Relaxed point defects in Zn2SnO4 (Imma)

Each is one defect in a periodic cell, named by the atoms that it adds and removes. Nearby atoms may have rearranged, and its site needn't be the most stable one. Unless it was free, the lattice is the bulk crystal's, which may come from another functional.

One O vacancy (O47Sn12Zn24, charge +1, atomic moments summing to 0.7 μB), loosely relaxed in r2SCAN:
83
Lattice="5.9956 0 -8.6742 5.9956 0 8.6742 2.9978 -9.3523 4.3371" pbc="T T T"
Zn 5.993 -1.958 -5.299
Sn 8.991 -9.343 -4.278
O 7.599 -4.659 -4.34
O 4.394 -1.572 -4.314
O 7.592 -1.579 -4.31
Zn 5.982 -4.657 -3.119
O 8.99 -6.402 -2.308
O 9.009 -3.02 -2.291
O 3.005 -0.089 -2.313
O 8.986 -0.101 -2.317
Zn 7.402 -7.684 -2.242
Zn 4.479 -1.552 -2.139
Zn 7.513 -1.557 -2.139
O 5.956 -6.304 -2.039
O 5.996 -2.995 -2.044
O 5.996 -0.099 -2.043
Zn 8.992 -4.686 -1.221
O 7.412 -7.783 -0.061
O 10.573 -7.786 -0.058
Sn 6.015 -9.337 -0.015
Sn 11.969 -9.346 -0.018
Sn 5.985 -6.227 0.003
O 4.596 -4.665 0.01
O 7.396 -4.677 -0.002
O 10.593 -4.68 -0.009
Sn 5.998 -3.111 0
O 1.402 -1.572 0.009
O 4.597 -1.552 0
O 7.397 -1.551 -0.003
O 10.589 -1.576 0.006
Zn 8.988 -7.793 1.206
Zn 2.998 -1.573 1.221
Zn 8.993 -1.57 1.221
O 5.998 -6.129 2.034
O 11.989 -6.138 2.028
O 11.989 -3.274 2.025
O 5.999 -3.218 2.039
Zn 10.465 -4.703 2.141
Zn 4.502 -4.665 2.161
Zn 7.494 -4.673 2.164
O 3.004 -6.135 2.279
O 8.987 -6.139 2.298
O 2.996 -3.22 2.314
O 8.994 -3.219 2.305
Zn 6.017 -7.785 3.11
Zn 11.965 -7.794 3.098
Zn 5.999 -1.556 3.112
Sn 8.992 -9.346 4.333
O 4.415 -7.757 4.346
O 13.562 -7.754 4.342
Sn 2.994 -6.221 4.31
Sn 8.996 -6.226 4.339
O 4.405 -4.685 4.334
O 7.583 -4.679 4.323
O 10.392 -4.654 4.319
Sn 3.036 -3.12 4.35
Sn 8.957 -3.123 4.344
O 4.391 -1.534 4.332
O 7.604 -1.531 4.33
O 7.594 -7.789 4.357
O 10.395 -7.789 4.354
Zn 6.005 -4.649 5.556
O 8.993 -9.243 6.376
Zn 4.585 -7.683 6.432
O 8.995 -6.327 6.374
O 8.979 -3.001 6.378
Zn 7.512 -7.79 6.512
Zn 10.473 -7.79 6.513
Zn 4.499 -1.538 6.501
Zn 7.492 -1.533 6.499
O 5.901 -9.235 6.616
O 12.081 -9.232 6.616
O 6.033 -6.305 6.633
O 5.996 -2.986 6.622
O 5.995 -0.086 6.687
Zn 8.998 -4.667 7.453
O 7.389 -7.803 8.649
O 10.593 -7.798 8.652
Sn 6.005 -6.23 8.672
O 7.397 -4.67 8.679
Sn 5.997 -3.122 8.656
Zn 8.99 -7.811 9.886
Zn 7.518 -4.697 10.816

One Zn vacancy (O48Sn12Zn23, charge -2), loosely relaxed in r2SCAN:
83
Lattice="5.9956 0 -8.6742 5.9956 0 8.6742 2.9978 -9.3523 4.3371" pbc="T T T"
O 5.871 -0.001 -6.626
Zn 5.993 -1.585 -5.567
O 7.611 -4.672 -4.367
O 4.389 -1.564 -4.315
O 7.574 -1.579 -4.331
Zn 6.047 -4.707 -3.127
O 8.87 -6.229 -2.286
O 8.991 -2.99 -2.298
O 3.005 -0.118 -2.307
O 8.986 -0.105 -2.332
Zn 4.498 -1.572 -2.171
Zn 7.504 -1.548 -2.177
Zn 7.639 -7.792 -2.096
O 5.98 -6.348 -2.028
O 6.004 -3.031 -2.042
O 5.99 -0.117 -2.037
Zn 8.993 -4.647 -1.223
Sn 11.927 -9.322 -0.069
Sn 11.928 -6.265 -0.068
O 7.377 -7.792 0.027
Sn 5.978 -6.232 -0.004
O 4.581 -4.669 0.002
O 7.385 -4.668 0.022
O 10.577 -4.653 0.008
Sn 5.995 -3.118 -0.001
O 1.425 -1.581 -0.013
O 4.61 -1.564 -0.028
O 7.408 -1.564 -0.005
O 10.606 -1.561 -0.031
O 10.577 -7.792 0.088
Zn 9.004 -7.791 1.227
Zn 3.004 -1.585 1.222
Zn 9.045 -1.526 1.212
O 6.004 -6.115 2.031
O 11.986 -6.131 2.006
O 5.988 -3.201 2.039
O 11.991 -3.246 2.038
Zn 4.49 -4.687 2.176
Zn 7.494 -4.657 2.164
Zn 10.505 -4.688 2.162
O 3.009 -6.13 2.328
O 8.987 -6.114 2.301
O 3.003 -3.244 2.295
O 9.004 -3.204 2.294
O 3.122 -0.002 2.282
Zn 5.983 -7.792 3.103
Zn 12.047 -7.795 3.081
Zn 5.944 -1.523 3.122
O 4.41 -7.794 4.245
Sn 9.011 -9.348 4.336
O 7.61 -7.792 4.303
O 10.412 -7.792 4.311
O 13.611 -7.794 4.344
Sn 9.01 -6.236 4.336
O 4.42 -4.652 4.329
O 7.607 -4.668 4.308
O 10.406 -4.67 4.332
Sn 3 -3.117 4.335
Sn 8.995 -3.115 4.334
O 7.58 -1.564 4.337
Sn 3.067 -9.33 4.4
Sn 3.067 -6.259 4.402
O 4.383 -1.56 4.365
Zn 6.002 -4.647 5.562
O 9.009 -9.233 6.359
Zn 7.348 -7.791 6.426
O 9.01 -6.349 6.358
O 8.988 -3.03 6.374
Zn 10.493 -7.792 6.504
Zn 4.498 -1.509 6.505
Zn 7.487 -1.548 6.508
O 11.976 -9.235 6.647
O 6.12 -6.229 6.622
O 6 -2.989 6.633
O 6.005 -0.105 6.663
Zn 8.943 -4.706 7.455
Sn 11.975 -9.351 8.67
O 7.382 -7.793 8.661
O 10.577 -7.792 8.694
O 7.382 -4.672 8.701
Sn 5.999 -3.112 8.672
Zn 8.944 -7.793 9.927
Zn 7.498 -4.726 10.842

One Sn vacancy (O48Sn11Zn24, charge -4), loosely relaxed in r2SCAN:
83
Lattice="5.9956 0 -8.6742 5.9956 0 8.6742 2.9978 -9.3523 4.3371" pbc="T T T"
Zn 6.004 -1.557 -5.566
O 7.616 -4.661 -4.365
O 4.374 -1.585 -4.298
O 7.614 -1.58 -4.302
Zn 6.046 -4.709 -3.154
Zn 7.553 -8.005 -2.374
O 8.987 -6.323 -2.308
O 8.989 -3.004 -2.289
O 3.043 -0.074 -2.301
O 8.941 -0.08 -2.299
Zn 4.48 -1.572 -2.162
Zn 7.513 -1.579 -2.169
O 5.98 -6.336 -2.055
O 8.996 -9.213 -1.982
O 5.996 -3.035 -2.041
Zn 10.542 -1.367 -1.972
O 5.993 -0.119 -2.039
Zn 9.05 -4.684 -1.262
O 7.372 -7.792 0.032
O 10.609 -7.794 0.03
Sn 6.031 -6.23 -0.041
Sn 11.955 -6.222 -0.03
O 4.601 -4.669 -0.003
O 7.412 -4.656 -0.004
O 10.585 -4.677 0.025
Sn 5.995 -3.121 0
Sn 11.991 -2.991 0.023
O 1.56 -1.744 -0.034
O 10.439 -1.734 -0.024
O 4.616 -1.558 -0.008
O 7.376 -1.556 -0.003
Zn 8.999 -7.822 1.174
Zn 2.959 -1.577 1.225
Zn 9.03 -1.584 1.218
O 6.016 -6.101 1.999
O 11.964 -6.114 2.021
O 6.001 -3.201 2.039
O 11.986 -3.238 2.08
Zn 4.498 -4.694 2.185
Zn 7.492 -4.675 2.167
Zn 10.488 -4.657 2.15
O 3 -6.113 2.255
O 8.984 -6.149 2.296
O 8.97 -3.25 2.337
O 3.021 -3.236 2.313
Zn 5.952 -7.767 3.119
Zn 12.026 -7.773 3.111
Zn 5.985 -1.529 3.162
Sn 8.99 -9.348 4.337
O 7.605 -7.794 4.339
O 10.371 -7.793 4.344
Sn 2.998 -6.359 4.311
Sn 8.988 -6.235 4.336
O 4.403 -4.675 4.309
O 7.576 -4.695 4.338
O 10.382 -4.683 4.338
O 4.372 -1.556 4.304
O 7.611 -1.559 4.306
Sn 8.991 -0.001 4.338
O 4.545 -7.618 4.363
O 13.426 -7.607 4.369
Sn 3.033 -3.136 4.364
Sn 8.953 -3.119 4.378
Zn 5.938 -4.666 5.596
Zn 4.44 -7.983 6.311
O 5.986 -0.138 6.321
O 8.99 -9.232 6.375
O 8.989 -6.317 6.376
O 9.006 -3.017 6.39
Zn 7.469 -7.771 6.504
Zn 10.503 -7.779 6.499
O 6.041 -9.27 6.635
O 11.941 -9.277 6.638
O 5.996 -6.344 6.624
O 5.996 -3.027 6.642
Zn 7.431 -1.345 6.71
Zn 8.939 -4.643 7.488
O 7.378 -7.769 8.638
O 10.614 -7.766 8.632
Sn 5.996 -9.346 8.673
O 7.369 -4.692 8.7
Zn 8.986 -7.795 9.901
Zn 7.493 -4.676 10.842

One Sn vacancy (O48Sn11Zn24, charge -3, atomic moments summing to 0.9 μB), loosely relaxed in r2SCAN:
83
Lattice="5.9956 0 -8.6742 5.9956 0 8.6742 2.9978 -9.3523 4.3371" pbc="T T T"
Zn 6.006 -1.58 -5.538
O 7.623 -4.67 -4.363
O 4.385 -1.576 -4.306
O 7.613 -1.579 -4.305
Zn 6.041 -4.708 -3.156
Zn 7.531 -7.974 -2.393
O 8.985 -6.356 -2.306
O 8.999 -3.01 -2.291
O 3.023 -0.081 -2.301
O 8.956 -0.085 -2.3
Zn 4.484 -1.571 -2.164
Zn 7.509 -1.579 -2.169
O 5.987 -6.345 -2.06
O 8.998 -9.221 -2.004
O 5.999 -3.034 -2.048
Zn 10.513 -1.403 -1.96
O 5.992 -0.118 -2.039
Zn 9.045 -4.698 -1.262
O 7.388 -7.807 0.014
O 10.594 -7.801 0.017
Sn 6.037 -6.238 -0.045
Sn 11.947 -6.219 -0.026
O 4.605 -4.68 -0.008
O 7.417 -4.668 -0.01
O 10.587 -4.665 0.02
Sn 5.999 -3.131 -0.007
Sn 11.989 -2.987 0.029
O 1.536 -1.706 -0.009
O 10.457 -1.701 -0.007
O 4.62 -1.563 -0.012
O 7.375 -1.56 -0.007
Zn 8.995 -7.809 1.199
Zn 2.978 -1.582 1.217
Zn 9.017 -1.586 1.215
O 6.02 -6.111 1.995
O 11.962 -6.112 2.021
O 6.001 -3.211 2.033
O 11.986 -3.229 2.084
Zn 4.502 -4.696 2.178
Zn 7.493 -4.675 2.167
Zn 10.484 -4.654 2.157
O 3 -6.12 2.251
O 8.985 -6.139 2.303
O 3.023 -3.238 2.313
O 8.966 -3.24 2.342
Zn 5.966 -7.766 3.121
Zn 12.01 -7.769 3.117
Zn 5.986 -1.542 3.139
Sn 8.992 -9.348 4.337
O 7.606 -7.792 4.343
O 10.371 -7.789 4.347
O 4.526 -7.65 4.346
O 13.451 -7.645 4.346
Sn 2.997 -6.362 4.305
Sn 8.987 -6.229 4.344
O 4.401 -4.687 4.314
O 7.574 -4.684 4.344
O 10.376 -4.672 4.343
O 4.385 -1.549 4.319
O 7.593 -1.544 4.322
Sn 8.992 -0.003 4.337
Sn 3.038 -3.138 4.359
Sn 8.949 -3.106 4.381
Zn 5.944 -4.652 5.595
Zn 4.471 -7.948 6.298
O 5.984 -0.129 6.344
O 8.992 -9.234 6.376
O 8.986 -6.318 6.383
O 8.999 -3.007 6.396
Zn 7.474 -7.772 6.504
Zn 10.5 -7.781 6.499
O 6.027 -9.266 6.634
O 11.963 -9.271 6.637
O 5.985 -6.34 6.625
O 6 -2.996 6.641
Zn 7.451 -1.376 6.73
Zn 8.942 -4.644 7.491
O 7.375 -7.77 8.64
O 10.605 -7.774 8.64
Sn 5.994 -9.347 8.673
O 7.359 -4.682 8.698
Zn 8.982 -7.77 9.874
Zn 7.493 -4.675 10.842

One interstitial O atom (O49Sn12Zn24, charge -2), loosely relaxed in r2SCAN:
85
Lattice="5.9956 0 -8.6742 5.9956 0 8.6742 2.9978 -9.3523 4.3371" pbc="T T T"
Zn 5.956 -1.558 -5.506
O 4.322 -1.569 -4.365
O 7.615 -4.676 -4.314
O 7.602 -1.561 -4.339
Sn 8.997 -0.008 -4.309
Zn 6.105 -4.612 -2.904
O 8.991 -9.292 -2.311
O 9.002 -6.399 -2.321
O 9.015 -3.006 -2.29
O 2.898 -0.093 -2.303
O 8.974 -0.112 -2.276
Zn 7.432 -7.915 -2.216
O 5.787 -2.683 -2.185
Zn 7.439 -1.525 -2.195
Zn 4.429 -1.334 -2.209
Zn 10.455 -7.801 -2.118
O 5.952 -6.517 -2.093
Zn 10.46 -1.589 -2.133
Zn 8.95 -4.784 -1.086
O 6.99 -4.445 -1.013
O 7.352 -8.051 -0.122
Sn 6.25 -6.215 -0.072
Sn 5.863 -3.063 -0.133
O 10.625 -7.79 0.009
O 4.587 -4.708 0.032
Sn 11.994 -3.123 0.039
O 1.394 -1.575 0.014
O 7.345 -1.553 -0.046
O 10.585 -1.581 0.013
O 4.531 -1.478 0.021
O 10.658 -4.67 0.056
O 8.194 -5.795 0.494
Zn 8.931 -7.565 1.155
Zn 8.932 -1.662 1.194
Zn 2.97 -1.558 1.261
O 6.083 -3.28 1.914
O 6.003 -6.161 2.02
O 12.075 -6.151 2.067
Zn 7.625 -4.814 2.147
Zn 4.555 -4.722 2.131
O 12.019 -3.225 2.087
Zn 1.54 -4.676 2.195
O 8.969 -9.267 2.303
O 3.017 -6.142 2.32
Zn 10.574 -4.702 2.286
O 9.022 -3.284 2.335
O 3.04 -3.229 2.319
O 8.9 -0.029 2.254
O 9.276 -6.176 2.597
Zn 6.015 -7.778 3.128
Zn 5.981 -1.645 3.052
Zn 11.941 -7.797 3.156
Sn 8.991 -9.31 4.334
O 4.401 -7.823 4.343
O 13.598 -7.826 4.324
Sn 3.006 -6.247 4.35
O 4.427 -4.689 4.323
O 4.406 -1.565 4.331
O 7.529 -1.633 4.347
Sn 8.878 -0.051 4.296
O 7.586 -7.76 4.414
O 7.611 -4.706 4.37
Sn 9.005 -3.152 4.389
Sn 3.02 -3.131 4.365
O 10.436 -7.842 4.475
Sn 9.075 -6.223 4.532
O 10.456 -4.635 4.528
Zn 6.004 -4.687 5.576
O 8.942 -9.287 6.392
O 8.917 -3.013 6.421
Zn 7.45 -7.827 6.517
O 8.95 -6.365 6.519
Zn 7.45 -1.597 6.505
Zn 10.451 -7.856 6.601
O 5.966 -0.129 6.632
O 5.956 -9.25 6.663
O 5.991 -6.338 6.665
O 5.977 -3.036 6.669
Zn 9.012 -4.656 7.511
O 7.407 -7.814 8.69
O 10.601 -7.78 8.686
Sn 6.021 -6.239 8.704
O 7.416 -4.67 8.728
Sn 5.999 -0.021 8.666
Zn 9.035 -7.789 9.894

One interstitial O atom (O49Sn12Zn24, charge -1, atomic moments summing to 0.9 μB), loosely relaxed in r2SCAN:
85
Lattice="5.9956 0 -8.6742 5.9956 0 8.6742 2.9978 -9.3523 4.3371" pbc="T T T"
Zn 7.507 -4.679 -6.472
Zn 5.967 -1.563 -5.519
Sn 8.999 -6.251 -4.323
O 7.613 -4.679 -4.309
O 4.352 -1.567 -4.338
O 7.597 -1.567 -4.329
Sn 8.984 -0.005 -4.307
Zn 6.085 -4.656 -2.95
O 8.989 -9.28 -2.299
O 9.007 -6.385 -2.308
O 9.029 -3.002 -2.297
O 2.931 -0.105 -2.298
O 8.978 -0.11 -2.275
Zn 7.458 -7.875 -2.194
Zn 7.46 -1.551 -2.18
Zn 4.444 -1.419 -2.193
Zn 10.472 -7.802 -2.14
O 5.955 -6.477 -2.071
O 5.83 -2.809 -2.149
Zn 10.48 -1.575 -2.148
O 5.978 -0.01 -2.029
Zn 9.04 -4.731 -1.172
O 7.076 -4.459 -0.92
O 7.375 -7.971 -0.063
Sn 5.878 -3.065 -0.081
O 10.605 -7.782 0.005
Sn 6.148 -6.238 -0.036
O 4.603 -4.711 0.025
O 10.654 -4.672 0.037
Sn 12.004 -3.123 0.032
O 1.397 -1.567 0.011
O 7.356 -1.567 -0.026
O 10.591 -1.58 0.01
O 4.538 -1.5 0.016
Sn 11.988 -0.014 0.003
O 8.111 -5.591 0.511
Zn 8.944 -7.666 1.168
Zn 8.962 -1.631 1.209
Zn 2.967 -1.557 1.26
O 5.983 -6.159 2.034
O 6.048 -3.269 1.954
O 12.038 -6.147 2.062
Zn 4.515 -4.724 2.143
O 12.007 -3.228 2.075
Zn 7.527 -4.73 2.23
Zn 10.532 -4.706 2.236
O 2.995 -6.143 2.319
O 9.013 -3.268 2.334
O 3.025 -3.234 2.313
O 9.178 -6.209 2.486
Zn 6.006 -7.794 3.128
Zn 5.986 -1.618 3.086
Zn 11.956 -7.798 3.152
Sn 8.993 -9.327 4.337
O 4.401 -7.818 4.345
O 13.591 -7.817 4.341
O 4.418 -4.69 4.325
O 4.403 -1.56 4.333
O 7.555 -1.62 4.35
Sn 8.919 -0.042 4.317
O 7.587 -7.777 4.393
O 10.417 -7.828 4.438
O 7.609 -4.701 4.36
O 10.436 -4.674 4.447
Sn 3.016 -3.126 4.356
Sn 9.019 -3.147 4.381
Sn 9.047 -6.239 4.461
Zn 6 -4.687 5.576
O 8.96 -9.283 6.389
O 8.948 -3.021 6.413
Zn 7.465 -7.825 6.518
O 8.964 -6.365 6.466
Zn 7.466 -1.588 6.509
O 11.935 -9.341 6.617
Zn 10.462 -7.846 6.578
O 5.977 -0.123 6.64
O 5.966 -9.251 6.664
O 5.996 -6.342 6.659
O 5.991 -3.033 6.661
Zn 9.007 -4.679 7.491
O 7.402 -7.814 8.687
O 10.601 -7.791 8.689
Sn 6.023 -6.241 8.698
O 7.421 -4.676 8.719
Zn 9.018 -7.796 9.902

One interstitial Zn atom (O48Sn12Zn25, charge +2), loosely relaxed in r2SCAN:
85
Lattice="5.9956 0 -8.6742 5.9956 0 8.6742 2.9978 -9.3523 4.3371" pbc="T T T"
Zn 5.989 -1.472 -5.547
Sn 8.944 -6.251 -4.39
O 7.509 -4.676 -4.407
Sn 8.945 -3.102 -4.388
Sn 8.968 0 -4.351
O 4.407 -1.566 -4.309
O 7.564 -1.55 -4.342
Zn 6.084 -4.675 -2.932
O 8.963 -6.359 -2.36
O 8.964 -2.994 -2.357
O 8.975 -9.223 -2.315
O 3.003 -0.119 -2.265
O 8.975 -0.13 -2.315
Zn 7.486 -7.804 -2.161
Zn 7.486 -1.549 -2.163
Zn 4.492 -1.561 -2.108
O 6.02 -6.346 -1.977
O 6.021 -3.007 -1.975
O 5.995 -0.132 -1.993
Zn 8.964 -4.678 -1.476
O 10.549 -4.677 -0.092
Sn 6 -9.35 0.041
O 7.411 -7.798 0.034
O 10.559 -7.79 0
Sn 11.954 -6.26 -0.012
O 4.643 -4.678 0.032
O 7.492 -4.678 0.028
Sn 11.953 -3.095 -0.01
O 1.372 -1.558 -0.013
O 4.613 -1.568 0.032
O 7.41 -1.557 0.035
O 10.559 -1.564 0.005
Sn 6 -0.004 0.041
Sn 11.965 -0.001 -0.014
Sn 6.03 -6.25 0.052
Sn 6.03 -3.107 0.054
Zn 8.992 -7.878 1.246
Zn 9.157 -4.678 1.223
Zn 2.979 -1.513 1.187
Zn 8.991 -1.478 1.25
Zn 1.747 -4.679 1.892
O 12.066 -6.198 2.028
O 12.066 -3.155 2.029
O 5.949 -6.161 2.092
Zn 4.443 -4.679 2.133
O 5.946 -3.192 2.092
O 3.011 -6.159 2.251
O 3.011 -3.197 2.252
O 8.926 -6.199 2.356
O 8.924 -3.157 2.359
Zn 7.06 -4.675 2.647
Zn 11.409 -4.677 2.943
Zn 11.983 -7.881 3.124
Zn 5.982 -7.85 3.175
Zn 5.98 -1.504 3.175
O 4.36 -7.792 4.327
O 13.558 -7.803 4.332
O 4.348 -4.677 4.306
O 4.361 -1.561 4.33
O 7.59 -7.798 4.379
O 10.402 -7.789 4.363
Sn 8.994 -6.264 4.397
Sn 8.994 -3.089 4.399
O 7.588 -1.556 4.379
O 7.608 -4.677 4.482
O 10.387 -4.677 4.508
Zn 5.894 -4.675 5.634
O 8.998 -9.235 6.409
O 9 -6.353 6.423
O 9 -3.002 6.426
Zn 4.488 -7.801 6.465
Zn 7.485 -7.798 6.524
Zn 4.488 -1.553 6.47
Zn 7.484 -1.556 6.525
O 5.973 -9.237 6.626
Zn 10.487 -7.793 6.564
O 5.956 -6.349 6.634
O 5.957 -3.004 6.638
O 5.973 -0.118 6.627
O 11.99 -9.222 6.682
Zn 9.022 -4.679 7.446
O 7.34 -4.676 8.626
O 7.369 -7.796 8.66
O 10.608 -7.787 8.704
Zn 8.975 -7.844 9.86

One interstitial Sn atom (O48Sn13Zn24, charge +4), loosely relaxed in r2SCAN:
85
Lattice="5.9956 0 -8.6742 5.9956 0 8.6742 2.9978 -9.3523 4.3371" pbc="T T T"
Sn 5.975 -0.027 -8.595
Zn 7.484 -4.654 -6.507
Zn 6.001 -1.556 -5.503
O 7.591 -4.685 -4.406
O 7.592 -1.564 -4.283
O 4.366 -1.531 -4.272
Sn 8.983 -6.201 -4.244
Zn 6.037 -4.664 -3.154
O 9.041 -3.029 -2.298
O 8.974 -9.265 -2.237
O 8.975 -6.314 -2.229
Zn 4.545 -1.686 -2.192
Zn 7.543 -7.797 -2.108
O 5.995 -6.346 -2.097
Zn 7.591 -1.635 -2.138
O 6.052 -3.018 -2.04
Zn 9.005 -4.668 -1.161
O 10.641 -7.78 -0.115
Sn 5.938 -6.183 -0.103
O 10.582 -1.55 -0.076
O 4.626 -1.548 -0.066
O 4.574 -4.661 0.044
O 10.599 -4.664 0.049
Sn 5.998 -3.117 0.004
O 1.399 -1.554 -0.049
O 7.419 -1.564 -0.039
O 7.312 -7.791 0.089
O 7.374 -4.686 0.064
Sn 6.049 -0.041 0.102
Zn 2.997 -1.565 1.159
Zn 9.036 -1.569 1.187
Zn 10.213 -7.84 1.741
O 11.816 -9.309 1.996
O 6.009 -9.247 2.021
O 6.068 -6.282 2.016
O 11.911 -6.201 2.003
O 5.97 -3.215 2.046
O 12.006 -3.185 2.037
Sn 7.475 -7.792 2.185
Zn 4.437 -4.597 2.162
Zn 7.492 -4.55 2.17
Zn 10.555 -4.597 2.172
O 8.888 -9.295 2.325
O 3.137 -6.255 2.336
O 8.948 -6.337 2.319
O 2.975 -3.202 2.293
O 9.019 -3.22 2.296
Zn 4.733 -7.744 2.573
Zn 5.96 -1.567 3.154
Zn 12.171 -7.759 3.253
Sn 2.996 -0.025 4.248
Sn 8.92 -0.034 4.246
O 7.665 -7.787 4.269
O 10.416 -7.798 4.316
O 4.396 -4.668 4.287
O 7.63 -4.692 4.267
O 10.423 -4.662 4.289
Sn 2.997 -3.113 4.333
Sn 8.995 -3.113 4.34
O 4.333 -7.797 4.438
O 13.622 -7.786 4.439
Sn 9.064 -6.193 4.43
O 7.567 -1.568 4.389
O 4.399 -1.538 4.404
Zn 5.998 -4.674 5.496
O 8.994 -9.236 6.434
Zn 7.445 -7.79 6.446
O 9 -6.34 6.426
O 8.998 -3.004 6.38
Zn 4.497 -7.793 6.499
Zn 10.491 -7.79 6.504
Zn 4.554 -1.595 6.479
Zn 7.477 -1.617 6.524
O 6.007 -9.271 6.566
O 11.985 -9.238 6.587
O 6.01 -6.317 6.565
O 6.016 -3.041 6.629
O 6.065 -0.021 6.661
Zn 8.958 -4.657 7.486
O 7.348 -7.794 8.565
Sn 6.004 -6.201 8.585
O 10.561 -7.779 8.691
O 7.406 -4.683 8.737
Sn 6.003 -3.112 8.67
Zn 8.801 -7.812 9.738

One interstitial Sn atom (O48Sn13Zn24, charge +2), loosely relaxed in r2SCAN:
85
Lattice="5.9956 0 -8.6742 5.9956 0 8.6742 2.9978 -9.3523 4.3371" pbc="T T T"
Zn 7.49 -4.685 -6.467
Zn 5.989 -1.63 -5.48
Sn 8.989 -6.204 -4.311
O 7.581 -4.679 -4.309
Sn 8.979 -3.122 -4.29
O 4.399 -1.537 -4.27
O 7.595 -1.549 -4.292
Zn 6.01 -4.602 -3.074
Zn 6.868 -7.79 -2.637
O 9.005 -9.326 -2.285
O 8.958 -6.242 -2.286
O 8.999 -2.997 -2.254
O 3.039 -0.094 -2.269
O 8.955 -0.092 -2.285
Zn 7.529 -1.605 -2.07
Zn 10.491 -1.554 -2.128
O 5.87 -6.274 -2.013
O 6.01 -3.016 -1.954
Zn 4.469 -1.609 -2.05
O 5.998 -0.258 -1.818
Zn 8.992 -7.778 -1.174
Zn 8.983 -4.595 -1.14
O 10.702 -7.797 -0.163
O 7.299 -7.79 -0.129
Sn 5.959 -6.203 0.031
O 10.592 -4.683 0.047
Sn 11.98 -3.109 0.048
O 1.402 -1.556 0.037
O 10.582 -1.551 0.034
Sn 11.988 -0.028 0.021
O 4.585 -4.662 0.088
O 7.398 -4.696 0.073
Sn 6.012 -3.132 0.079
O 4.608 -1.594 0.101
O 7.41 -1.59 0.098
Sn 6.003 -0.049 0.193
Zn 2.999 -1.657 1.242
Zn 9.006 -1.635 1.262
Sn 9.005 -7.794 1.491
O 11.952 -6.139 2.047
O 6.034 -6.138 2.069
O 5.995 -3.244 2.119
O 11.996 -3.234 2.082
Zn 4.498 -4.679 2.227
O 2.995 -6.123 2.339
Zn 7.474 -4.63 2.283
Zn 10.522 -4.63 2.265
O 2.987 -3.253 2.357
O 9.007 -3.22 2.382
O 8.997 -5.982 2.519
Zn 6.067 -7.791 3.095
Zn 11.918 -7.788 3.088
Zn 5.999 -1.631 3.227
O 4.385 -7.791 4.285
O 13.593 -7.794 4.283
Sn 3.038 -0.036 4.349
O 7.617 -7.796 4.434
O 10.382 -7.794 4.44
O 4.397 -4.677 4.378
O 7.603 -4.642 4.44
O 10.408 -4.648 4.438
Sn 9.012 -3.109 4.414
O 4.402 -1.585 4.412
O 7.589 -1.571 4.425
Sn 8.96 -0.025 4.367
Sn 8.999 -6.187 4.526
Zn 5.994 -4.589 5.584
Zn 5.116 -7.821 6.037
O 9 -9.281 6.539
O 8.99 -6.308 6.535
O 8.991 -2.993 6.455
O 6.126 -9.331 6.642
O 6.102 -6.277 6.634
Zn 7.497 -1.555 6.561
O 11.878 -9.313 6.659
Zn 7.633 -7.797 6.695
Zn 10.353 -7.792 6.708
O 5.987 -2.986 6.696
O 5.993 -0.112 6.674
Zn 8.994 -4.607 7.562
O 7.405 -7.794 8.733
O 10.581 -7.792 8.748
Sn 6.031 -6.202 8.679
O 7.394 -4.654 8.741
Zn 8.989 -7.791 9.981

One interstitial Sn atom (O48Sn13Zn24, charge +3, atomic moments summing to 0.8 μB), loosely relaxed in r2SCAN:
85
Lattice="5.9956 0 -8.6742 5.9956 0 8.6742 2.9978 -9.3523 4.3371" pbc="T T T"
Zn 7.497 -4.674 -6.482
Zn 5.997 -1.642 -5.491
O 7.576 -4.68 -4.318
Sn 8.981 -3.126 -4.301
O 4.417 -1.551 -4.264
O 7.582 -1.553 -4.283
Sn 2.997 -0.039 -4.286
Sn 8.998 -0.037 -4.302
Zn 6.012 -4.603 -3.073
Zn 6.858 -7.78 -2.701
O 9.005 -9.345 -2.307
O 8.963 -6.236 -2.309
O 9.004 -3.003 -2.267
O 3.057 -0.106 -2.256
O 8.935 -0.1 -2.271
Zn 7.537 -1.624 -2.07
Zn 10.493 -1.565 -2.144
O 5.913 -6.289 -1.981
O 6.008 -3.003 -1.954
Zn 4.46 -1.63 -2.048
O 5.997 -0.218 -1.868
Zn 8.984 -7.789 -1.253
Zn 8.984 -4.592 -1.152
O 10.524 -7.796 0.03
Sn 11.992 -6.201 0.032
Sn 11.978 -3.113 0.035
O 1.404 -1.557 0.02
O 10.576 -1.554 0.023
O 7.463 -7.791 0.055
Sn 5.991 -6.193 0.055
O 4.603 -4.663 0.085
O 7.41 -4.683 0.078
O 10.576 -4.684 0.051
Sn 6.01 -3.12 0.081
O 4.61 -1.567 0.085
O 7.407 -1.565 0.087
Sn 6.004 -0.038 0.196
Zn 2.992 -1.637 1.239
Zn 9.01 -1.628 1.267
Sn 9.007 -7.791 1.529
O 6.054 -6.127 2.083
O 11.932 -6.135 2.063
O 5.986 -3.222 2.115
O 12.003 -3.233 2.069
Zn 4.494 -4.665 2.215
O 2.995 -6.117 2.309
Zn 7.457 -4.6 2.293
Zn 10.533 -4.61 2.267
O 2.988 -3.237 2.347
O 9.006 -3.229 2.384
O 8.993 -6.016 2.47
Zn 6.057 -7.792 3.086
Zn 11.929 -7.791 3.083
Zn 5.999 -1.617 3.237
O 4.376 -7.793 4.248
O 13.602 -7.794 4.247
Sn 2.993 -6.2 4.33
O 7.615 -7.795 4.428
O 10.382 -7.793 4.431
O 4.401 -4.681 4.363
O 7.607 -4.667 4.426
O 10.403 -4.669 4.425
Sn 9.01 -3.113 4.419
O 4.387 -1.572 4.403
O 7.603 -1.569 4.419
Sn 9 -6.198 4.532
Zn 5.989 -4.608 5.583
Zn 5.13 -7.812 5.972
O 9.002 -9.267 6.544
O 8.995 -6.321 6.543
O 8.987 -3.013 6.453
Zn 7.492 -1.571 6.549
O 5.992 -0.119 6.644
O 6.082 -9.303 6.673
O 11.926 -9.288 6.689
Zn 7.629 -7.795 6.722
Zn 10.36 -7.792 6.738
O 6.063 -6.3 6.67
O 5.985 -3.001 6.684
Zn 8.996 -4.621 7.574
O 7.382 -4.668 8.736
Sn 5.991 -0.035 8.667
O 7.348 -7.794 8.75
O 10.647 -7.794 8.763
Zn 8.995 -7.791 9.966
